Relaxed structures: P63mc CdSe(10-10) on F-43m SiC(100)

3 cells of CdSe(10-10) on 10 of SiC(100), with [1-210] along [001]; the film is strained by +2.9% and +0.5% in the plane and −1.6% along its normal. The learned potential PET-MAD placed the film on the substrate, for up to three pairs of terminations. DFT then relaxed up to 6 Å on each side of the interface, with the rest of the substrate held and the rest of the film rigid, and the same atoms of each slab alone.

The interface (90 C, 36 Cd, 36 Se and 90 Si atoms), relaxed in r2SCAN+rVV10:
252
Lattice="3.0762 3.0762 0 -15.3808 15.3808 0 0 0 53.76" pbc="T T F"
C -1.54 3.111 6.612
C -4.616 6.187 6.612
C -7.692 9.264 6.612
C -10.768 12.34 6.612
C -13.844 15.416 6.612
Si -2.814 3.08 7.771
Si -0.267 3.081 7.769
Si -5.89 6.156 7.771
Si -3.343 6.157 7.769
Si -8.966 9.232 7.771
Si -6.419 9.233 7.769
Si -12.042 12.308 7.771
Si -9.496 12.309 7.769
Si -15.118 15.384 7.771
Si -12.572 15.385 7.769
C -0.004 1.541 8.82
C -3.08 4.617 8.82
C 0.003 4.617 8.82
C -6.156 7.693 8.82
C -3.073 7.693 8.82
C -9.232 10.769 8.82
C -6.149 10.769 8.82
C -12.308 13.845 8.82
C -9.226 13.845 8.82
C -12.302 16.921 8.82
Si 1.538 1.551 9.918
Si -1.538 4.627 9.918
Si 1.539 4.606 9.92
Si -4.614 7.704 9.918
Si -1.538 7.682 9.92
Si -7.69 10.78 9.918
Si -4.614 10.758 9.92
Si -7.69 13.834 9.92
Si -10.766 13.856 9.918
Si -10.766 16.91 9.92
C -1.54 3.078 10.993
C 1.538 3.078 10.998
C -4.616 6.154 10.993
C -1.538 6.154 10.998
C -7.692 9.23 10.993
C -4.614 9.23 10.998
C -10.768 12.306 10.993
C -7.691 12.306 10.998
C -13.844 15.382 10.993
C -10.767 15.382 10.998
Si 0 0 12.09
Si -3.076 3.077 12.09
Si -0.002 3.076 12.089
Si -6.152 6.153 12.09
Si -3.078 6.153 12.089
Si -9.228 9.229 12.09
Si -6.154 9.229 12.089
Si -12.305 12.305 12.09
Si -9.23 12.305 12.089
Si -12.307 15.381 12.089
C 0 1.538 13.168
C -3.076 4.614 13.168
C 0 4.614 13.168
C -6.152 7.69 13.168
C -3.076 7.69 13.168
C -9.229 10.767 13.168
C -6.152 10.767 13.168
C -12.305 13.843 13.168
C -9.229 13.843 13.168
C -12.305 16.919 13.168
Si -1.538 1.538 14.256
Si 1.538 1.538 14.256
Si -4.614 4.614 14.256
Si -1.538 4.614 14.256
Si -7.69 7.69 14.256
Si -4.614 7.69 14.256
Si -10.767 10.767 14.256
Si -7.69 10.767 14.256
Si -13.843 13.843 14.256
Si -10.767 13.843 14.256
C -1.538 3.076 15.344
C 1.538 3.076 15.344
C -4.614 6.152 15.344
C -1.538 6.152 15.344
C -7.69 9.229 15.344
C -4.614 9.229 15.344
C -10.767 12.305 15.344
C -7.69 12.305 15.344
C -13.843 15.381 15.344
C -10.767 15.381 15.344
Si 0 0 16.431
Si -3.076 3.076 16.431
Si 0 3.076 16.431
Si -6.152 6.152 16.431
Si -3.076 6.152 16.431
Si -9.229 9.228 16.431
Si -6.152 9.228 16.431
Si -12.305 12.305 16.431
Si -9.229 12.305 16.431
Si -12.305 15.381 16.431
C 0 1.538 17.519
C -3.076 4.614 17.519
C 0 4.614 17.519
C -6.152 7.69 17.519
C -3.076 7.69 17.519
C -9.229 10.767 17.519
C -6.152 10.767 17.519
C -12.305 13.843 17.519
C -9.229 13.843 17.519
C -12.305 16.919 17.519
Si -1.538 1.538 18.606
Si 1.538 1.538 18.606
Si -4.614 4.614 18.606
Si -1.538 4.614 18.606
Si -7.69 7.69 18.606
Si -4.614 7.69 18.606
Si -10.767 10.767 18.606
Si -7.69 10.767 18.606
Si -13.843 13.843 18.606
Si -10.767 13.843 18.606
C -1.538 3.076 19.694
C 1.538 3.076 19.694
C -4.614 6.152 19.694
C -1.538 6.152 19.694
C -7.69 9.229 19.694
C -4.614 9.229 19.694
C -10.767 12.305 19.694
C -7.69 12.305 19.694
C -13.843 15.381 19.694
C -10.767 15.381 19.694
Si -3.07 3.087 20.777
Si 0.001 3.061 20.798
Si -3.071 6.169 20.758
Si -9.22 9.245 20.772
Si -6.156 9.235 20.771
Si -3.085 9.232 20.76
Si -9.223 12.315 20.776
Si -12.312 15.362 20.808
Si -9.233 15.375 20.794
Si -12.308 18.436 20.81
C -3.068 4.657 21.844
C -6.171 7.681 21.847
C -3.077 7.703 21.846
C -9.185 10.78 21.848
C -6.137 10.777 21.848
C -0.011 1.518 21.91
C -0.008 4.627 21.868
C -12.328 13.82 21.901
C -9.212 13.834 21.876
C -12.322 16.89 21.919
Si -4.597 4.673 22.908
Si -1.54 4.682 22.941
Si -4.637 7.671 22.896
Si -10.709 10.779 22.934
Si -7.648 10.816 22.946
Si -4.629 10.771 22.942
Si 1.504 4.607 22.979
Si -10.767 13.8 22.969
Si -13.855 16.86 23.036
Si -10.793 16.856 23.043
C -1.6 3.146 24.004
C -4.615 6.18 24.048
C -1.524 6.275 24.021
C -4.646 9.167 23.98
C -7.671 9.273 24.021
C -10.703 12.266 24.03
C -7.581 12.338 24.042
C 1.471 3.061 24.082
C -10.769 15.288 24.103
C -13.872 15.299 24.174
Si -6.162 9.04 25.048
Si -0.112 2.932 25.108
Si -3.071 3.369 25.112
Si -3.051 6.423 25.114
Si -3.124 9.034 25.065
Si -9.127 12.443 25.13
Si -0.105 0.123 25.24
Si -9.15 9.539 25.159
Si -12.275 15.034 25.238
Si -9.161 15.122 25.155
C -6.492 7.523 26.106
C -0.419 1.592 26.178
C -2.76 4.902 26.253
C -9.025 10.966 26.26
C -12.157 13.512 26.304
Se -0.677 4.802 26.64
Se -5.396 10.708 26.617
Se -12.471 16.739 26.762
Cd -10.345 13.18 27.491
Cd -5.197 7.523 27.864
Cd 0.444 1.999 28.102
Cd -13.296 13.671 28.228
Cd -3.625 4.503 28.295
Cd -9.038 10.318 28.34
Se -3.085 8.355 29.043
Se -8.474 14.072 28.996
Se 2.219 3.277 29.405
Se -8.581 8.897 30.738
Se -3.454 3.71 30.868
Se -13.694 13.896 30.909
Cd -1.648 1.822 31.208
Cd -6.801 6.938 31.153
Cd -11.93 12.076 31.356
Se 0.623 2.581 32.285
Cd -2.61 5.808 32.294
Se -4.504 7.707 32.285
Cd -7.737 10.935 32.294
Se -9.631 12.834 32.285
Cd -12.864 16.062 32.294
Cd -0.044 3.247 34.765
Se -1.942 5.141 34.775
Cd -5.171 8.374 34.765
Se -7.069 10.268 34.775
Cd -10.298 13.501 34.765
Se -12.196 15.395 34.775
Se -0.915 1.042 35.974
Cd -4.148 4.27 35.983
Se -6.042 6.169 35.974
Cd -9.275 9.397 35.983
Se -11.169 11.296 35.974
Cd -14.402 14.524 35.983
Cd -1.582 1.709 38.454
Se -3.481 3.603 38.464
Cd -6.709 6.836 38.454
Se -8.607 8.73 38.464
Cd -11.836 11.963 38.454
Se -13.735 13.857 38.464
Se 0.623 2.581 39.663
Cd -2.61 5.808 39.672
Se -4.504 7.707 39.663
Cd -7.737 10.935 39.672
Se -9.631 12.834 39.663
Cd -12.864 16.062 39.672
Cd -0.044 3.247 42.143
Cd -5.171 8.374 42.143
Cd -10.298 13.501 42.143
Se -1.942 5.141 42.153
Se -7.069 10.268 42.153
Se -12.196 15.395 42.153
Cd -4.17 4.293 43.312
Cd -9.297 9.42 43.312
Cd -14.424 14.547 43.312
Se -0.934 1.061 43.361
Se -6.061 6.188 43.361
Se -11.188 11.315 43.361
Se -3.534 3.664 45.833
Se -8.661 8.791 45.833
Se -13.788 13.918 45.833
Cd -1.581 1.709 45.891
Cd -6.708 6.836 45.891
Cd -11.835 11.963 45.891
Cd -2.962 6.17 46.397
Cd -8.089 11.297 46.397
Cd -13.216 16.424 46.397
Se 0.461 2.741 47.189
Se -4.666 7.868 47.189
Se -9.793 12.995 47.189

The strained slab of P63mc CdSe(10-10) alone (36 Cd and 36 Se atoms), relaxed in r2SCAN+rVV10:
72
Lattice="3.0762 3.0762 0 -15.3808 15.3808 0 0 0 33.6" pbc="T T F"
Se -2.084 5.321 6.832
Se -7.21 10.449 6.832
Se -12.337 15.575 6.832
Cd -0.379 3.625 7.624
Cd -5.506 8.752 7.624
Cd -10.633 13.879 7.623
Cd -4.129 4.292 8.125
Cd -9.256 9.419 8.124
Cd -14.383 14.546 8.124
Se -0.953 1.122 8.186
Se -6.081 6.249 8.187
Se -11.208 11.376 8.186
Cd -1.59 1.753 10.705
Se -3.486 3.643 10.657
Cd -6.718 6.88 10.706
Se -8.613 8.77 10.656
Cd -11.844 12.007 10.705
Se -13.74 13.897 10.657
Se 0.637 2.6 11.864
Cd -2.596 5.828 11.872
Se -4.489 7.727 11.864
Cd -7.722 10.954 11.872
Se -9.616 12.854 11.864
Cd -12.849 16.081 11.872
Cd -0.029 3.267 14.344
Cd -5.156 8.394 14.344
Cd -10.283 13.521 14.344
Se -1.928 5.161 14.353
Se -7.055 10.288 14.353
Se -12.182 15.415 14.353
Se -0.901 1.062 15.553
Cd -4.134 4.289 15.562
Se -6.028 6.189 15.553
Cd -9.261 9.416 15.562
Se -11.155 11.316 15.553
Cd -14.387 14.543 15.562
Cd -1.567 1.729 18.033
Se -3.466 3.623 18.043
Cd -6.694 6.856 18.033
Se -8.593 8.75 18.043
Cd -11.821 11.983 18.033
Se -13.72 13.877 18.043
Se 0.637 2.6 19.242
Se -4.489 7.727 19.242
Se -9.616 12.854 19.242
Cd -2.596 5.828 19.251
Cd -7.722 10.954 19.251
Cd -12.849 16.081 19.251
Cd -0.029 3.267 21.722
Se -1.928 5.161 21.732
Cd -5.156 8.394 21.722
Se -7.055 10.288 21.732
Cd -10.283 13.521 21.722
Se -12.182 15.415 21.732
Se -0.919 1.08 22.94
Cd -4.156 4.313 22.891
Se -6.046 6.207 22.94
Cd -9.283 9.44 22.891
Se -11.173 11.334 22.94
Cd -14.409 14.567 22.891
Se -3.519 3.684 25.412
Se -8.646 8.811 25.412
Se -13.773 13.938 25.412
Cd -1.566 1.729 25.47
Cd -6.693 6.856 25.47
Cd -11.82 11.983 25.47
Cd -2.947 6.19 25.976
Cd -8.074 11.317 25.976
Cd -13.201 16.444 25.976
Se 0.476 2.761 26.768
Se -4.651 7.888 26.768
Se -9.778 13.015 26.768

The interface (90 C, 36 Cd, 36 Se and 90 Si atoms), relaxed in r2SCAN+rVV10:
252
Lattice="3.0762 3.0762 0 -15.3808 15.3808 0 0 0 56" pbc="T T F"
Si 1.528 1.548 7.409
Si -1.548 4.625 7.409
Si -4.624 7.701 7.409
Si -7.7 10.777 7.409
Si -10.776 13.853 7.409
C -1.538 3.746 9.048
C -4.614 6.822 9.048
C -7.69 9.898 9.048
C -10.766 12.974 9.048
C -13.842 16.051 9.048
C 1.538 2.413 9.052
C -1.538 5.489 9.052
C -4.614 8.565 9.052
C -7.691 11.641 9.052
C -10.767 14.717 9.052
Si 0 0.004 9.988
Si -3.076 3.081 9.988
Si -0.002 3.078 9.989
Si -6.152 6.157 9.988
Si -3.078 6.155 9.989
Si -9.229 9.233 9.988
Si -6.154 9.231 9.989
Si -12.305 12.309 9.988
Si -9.23 12.307 9.989
Si -12.306 15.383 9.989
C -0.082 1.541 11.094
C -3.158 4.617 11.094
C 0.082 4.617 11.093
C -6.234 7.693 11.094
C -2.994 7.693 11.093
C -9.31 10.769 11.094
C -6.071 10.769 11.093
C -12.387 13.846 11.094
C -9.147 13.845 11.093
C -12.223 16.922 11.093
Si -1.538 1.54 12.226
Si 1.538 1.541 12.155
Si -4.615 4.616 12.226
Si -1.539 4.617 12.155
Si -7.691 7.692 12.226
Si -4.615 7.693 12.155
Si -10.767 10.768 12.226
Si -7.691 10.769 12.155
Si -13.843 13.845 12.226
Si -10.767 13.845 12.155
C -1.538 3.093 13.275
C 1.538 3.063 13.275
C -1.539 6.139 13.275
C -4.615 6.169 13.275
C -7.691 9.245 13.275
C -4.615 9.215 13.275
C -10.767 12.321 13.275
C -7.691 12.292 13.275
C -13.843 15.398 13.275
C -10.767 15.368 13.275
Si 0 0 14.361
Si -3.076 3.076 14.361
Si 0 3.076 14.361
Si -6.152 6.152 14.361
Si -3.076 6.152 14.361
Si -9.229 9.228 14.361
Si -6.152 9.228 14.361
Si -12.305 12.305 14.361
Si -9.229 12.305 14.361
Si -12.305 15.381 14.361
C 0 1.538 15.448
C -3.076 4.614 15.448
C 0 4.614 15.448
C -6.152 7.69 15.448
C -3.076 7.69 15.448
C -9.229 10.767 15.448
C -6.152 10.767 15.448
C -12.305 13.843 15.448
C -9.229 13.843 15.448
C -12.305 16.919 15.448
Si -1.538 1.538 16.536
Si 1.538 1.538 16.536
Si -4.614 4.614 16.536
Si -1.538 4.614 16.536
Si -7.69 7.69 16.536
Si -4.614 7.69 16.536
Si -10.767 10.767 16.536
Si -7.69 10.767 16.536
Si -13.843 13.843 16.536
Si -10.767 13.843 16.536
C -1.538 3.076 17.623
C 1.538 3.076 17.623
C -4.614 6.152 17.623
C -1.538 6.152 17.623
C -7.69 9.229 17.623
C -4.614 9.229 17.623
C -10.767 12.305 17.623
C -7.69 12.305 17.623
C -13.843 15.381 17.623
C -10.767 15.381 17.623
Si 0 0 18.711
Si -3.076 3.076 18.711
Si 0 3.076 18.711
Si -6.152 6.152 18.711
Si -3.076 6.152 18.711
Si -9.229 9.228 18.711
Si -6.152 9.228 18.711
Si -12.305 12.305 18.711
Si -9.229 12.305 18.711
Si -12.305 15.381 18.711
C 0 1.538 19.799
C -3.076 4.614 19.799
C 0 4.614 19.799
C -6.152 7.69 19.799
C -3.076 7.69 19.799
C -9.229 10.767 19.799
C -6.152 10.767 19.799
C -12.305 13.843 19.799
C -9.229 13.843 19.799
C -12.305 16.919 19.799
Si -1.538 1.538 20.886
Si 1.538 1.538 20.886
Si -4.614 4.614 20.886
Si -1.538 4.614 20.886
Si -7.69 7.69 20.886
Si -4.614 7.69 20.886
Si -10.767 10.767 20.886
Si -7.69 10.767 20.886
Si -13.843 13.843 20.886
Si -10.767 13.843 20.886
C -13.831 15.39 21.94
C -1.523 3.08 21.987
C 1.534 3.096 21.959
C -4.598 6.146 21.969
C -1.522 6.146 21.981
C -7.706 9.24 21.99
C -4.623 9.234 21.969
C -10.77 12.286 21.987
C -7.712 12.306 22.007
C -10.774 15.361 21.957
Si 0.013 0.058 22.996
Si -6.144 6.145 23.04
Si -9.253 15.334 23.041
Si -12.313 15.374 23.027
Si -3.058 3.082 23.089
Si 0.018 3.108 23.084
Si -3.056 6.133 23.078
Si -6.157 9.235 23.074
Si -9.257 12.285 23.116
Si -6.169 12.299 23.099
C -12.279 16.992 24.007
C 0.058 1.548 24.138
C -6.151 7.683 24.107
C -3.061 7.689 24.107
C -12.358 13.762 24.088
C -3.045 4.586 24.211
C 0.035 4.653 24.207
C -9.267 10.741 24.242
C -6.151 10.781 24.209
C -9.313 13.849 24.223
Si -4.604 7.677 25.184
Si -10.836 16.936 25.158
Si -13.718 16.977 25.162
Si -1.455 1.525 25.267
Si -1.493 4.62 25.339
Si -7.621 7.653 25.269
Si -1.568 7.703 25.258
Si -7.687 10.73 25.322
Si -10.935 13.838 25.266
Si -7.776 13.821 25.313
C -13.228 15.399 26.035
C -4.678 6.18 26.228
C -4.536 9.176 26.247
C -11.539 15.428 26.18
C 1.746 3.078 26.273
C -1.334 3.052 26.433
C -1.628 6.191 26.415
C -7.548 9.174 26.412
C -10.945 12.323 26.432
C -7.829 12.289 26.392
Si 0.282 2.771 27.167
Si -3.238 6.21 27.189
Si -5.953 9.156 27.231
Si -9.366 12.258 27.288
Si -12.793 15.12 27.741
Cd -3.012 3.025 27.906
Cd -6.118 12.118 27.878
Cd -9.658 15.59 27.868
Se 1.016 1.394 28.927
Se -3.549 5.98 29.415
Se -9.059 11.355 29.352
Se -5.622 9.735 29.48
Cd -3.115 8.711 29.74
Se -0.324 4.741 30.064
Se -10.716 14.738 30.151
Cd 1.959 3.611 30.286
Cd -8.3 14.118 30.497
Cd -0.597 6.037 32.374
Se -2.547 7.961 32.377
Cd -10.74 16.187 32.374
Cd -5.654 11.023 32.472
Se -7.508 12.887 32.639
Se -12.639 18.041 32.576
Cd 0.448 1.856 33.672
Se -1.446 3.756 33.663
Cd -4.679 6.983 33.672
Se -6.573 8.883 33.663
Cd -9.806 12.11 33.672
Se -11.7 14.01 33.663
Cd -2.112 4.423 36.144
Cd -7.239 9.55 36.144
Cd -12.366 14.676 36.144
Se 1.116 1.19 36.153
Se -4.011 6.317 36.153
Se -9.138 11.444 36.153
Cd 1.986 3.395 37.361
Se 0.092 5.294 37.352
Cd -3.14 8.521 37.361
Se -5.035 10.421 37.352
Cd -8.268 13.648 37.361
Se -10.162 15.548 37.352
Se 2.654 2.728 39.842
Cd -0.574 5.961 39.833
Se -2.473 7.855 39.842
Cd -5.701 11.088 39.833
Se -7.6 12.982 39.842
Cd -10.828 16.215 39.833
Se -1.446 3.756 41.041
Se -6.573 8.883 41.041
Se -11.7 14.01 41.041
Cd 0.448 1.856 41.05
Cd -4.679 6.983 41.05
Cd -9.806 12.11 41.05
Se 1.116 1.19 43.531
Cd -2.112 4.423 43.522
Se -4.011 6.317 43.531
Cd -7.239 9.55 43.522
Se -9.138 11.444 43.531
Cd -12.366 14.676 43.522
Cd 1.964 3.418 44.69
Se 0.073 5.312 44.739
Cd -3.163 8.545 44.69
Se -5.053 10.439 44.739
Cd -8.29 13.672 44.69
Se -10.18 15.566 44.739
Se 2.601 2.789 47.211
Se -2.526 7.916 47.211
Se -7.653 13.043 47.211
Cd -0.573 5.961 47.269
Cd -5.7 11.088 47.269
Cd -10.827 16.215 47.269
Cd 0.097 2.219 47.775
Cd -5.03 7.345 47.775
Cd -10.157 12.472 47.775
Se -1.607 3.917 48.568
Se -6.734 9.044 48.568
Se -11.861 14.171 48.568
